Relaxed point defects in V2O5 (Pmmn)

Each is one defect in a periodic cell, named by the atoms that it adds and removes. Nearby atoms may have rearranged, and its site needn't be the most stable one. Unless it was free, the lattice is the bulk crystal's, which may come from another functional.

One V vacancy (O80V31, net moment 1 μB), relaxed in r2SCAN+U:
111
Lattice="0 7.0978 -8.7582 0 -7.0978 -8.7582 -11.5023 0 -17.5164" pbc="T T T"
O -10.741 -0.963 -30.703
O -10.302 -2.679 -28.313
O -10.31 0.859 -28.27
V -6.918 0.88 -26.816
V -10.327 -2.679 -26.744
V -10.332 0.872 -26.709
V -10.339 4.424 -26.729
O -10.7 -4.469 -26.294
O -8.61 -2.672 -26.286
O -10.705 -0.91 -26.253
O -8.593 0.878 -26.282
O -10.724 2.655 -26.273
O -10.25 -2.653 -24.006
O -10.334 0.942 -24.009
O -6.921 0.864 -23.995
O -10.376 4.461 -24.019
O -6.92 -2.673 -23.944
O -9.7 -5.42 -22.459
V -6.898 -2.651 -22.371
V -10.293 -2.568 -22.432
V -10.35 0.945 -22.432
V -6.921 0.879 -22.422
V -6.995 4.411 -22.363
V -10.417 4.481 -22.435
O -10.683 -0.868 -21.971
O -8.632 0.88 -21.973
O -10.574 -4.456 -21.872
O -6.538 -4.433 -21.862
O -8.61 -2.671 -21.903
O -6.538 -0.884 -21.916
O -4.952 0.878 -21.892
O -10.744 2.641 -21.924
O -6.547 2.635 -21.94
O -8.67 4.338 -21.933
O -8.755 -5.685 -21.625
V -4.573 -0.866 -21.401
O -4.539 -0.847 -19.829
O -4.574 2.65 -19.834
O -6.984 -6.204 -19.642
O -6.959 -2.633 -19.578
O -10.29 0.865 -19.64
O -6.974 0.872 -19.576
O -6.969 4.389 -19.61
O -10.305 -2.674 -19.542
V -10.348 0.87 -18.069
V -6.925 -2.662 -18.005
V -6.942 0.879 -18.005
V -6.917 4.421 -18.037
O -6.537 -4.445 -17.579
O -6.531 6.202 -17.606
O -8.623 -2.672 -17.511
O -4.971 -2.659 -17.491
O -10.714 -0.88 -17.536
O -6.554 -0.887 -17.518
O -2.892 -0.881 -17.484
O -8.656 0.874 -17.515
O -4.986 0.88 -17.472
O -0.788 0.877 -17.532
O -6.556 2.647 -17.534
O -2.88 2.64 -17.46
O -4.966 4.417 -17.517
V -4.589 -4.444 -17.046
V -4.598 -0.892 -17.003
V -1.174 -0.893 -17.025
V -4.597 2.654 -17.015
O -4.568 -4.452 -15.474
O -1.193 -0.857 -15.456
O -4.558 6.204 -15.5
O -4.579 -0.896 -15.427
O -1.138 2.617 -15.448
O -4.598 2.667 -15.44
O -6.967 -2.639 -15.179
O -7.073 0.866 -15.066
V -6.813 0.852 -13.518
O -0.848 -2.718 -13.164
O -4.951 0.868 -13.183
O -2.913 -4.454 -13.133
O -5.027 -2.647 -13.094
O -2.859 -1 -13.075
O -6.721 -0.861 -13.074
O -1.042 0.884 -13.14
O -2.911 2.775 -13.135
O -4.976 4.449 -13.086
O -0.656 4.354 -13.126
O -2.861 6.124 -13.132
V -1.189 -4.461 -12.664
V -4.605 -4.426 -12.651
V -4.495 -0.924 -12.652
V -1.011 -0.863 -12.658
V -1.202 2.549 -12.678
V -4.584 2.685 -12.644
O -1.211 -4.459 -11.089
O -4.531 -0.87 -11.073
O -1.039 -0.878 -11.083
O -4.546 2.628 -11.073
O -1.2 2.574 -11.101
O -1.166 6.153 -11.117
O -2.86 -0.912 -8.767
O -4.964 0.88 -8.772
O -2.881 2.657 -8.761
O -0.784 -2.689 -8.73
O -0.794 0.867 -8.706
O -0.804 4.434 -8.726
V -1.159 -4.457 -8.264
V -4.576 -0.896 -8.315
V -1.16 -0.91 -8.258
V -1.177 2.648 -8.263
O -1.208 -0.93 -6.683
O -1.233 2.645 -6.693
O -0.808 0.843 -4.381
V -1.148 -0.948 -3.931
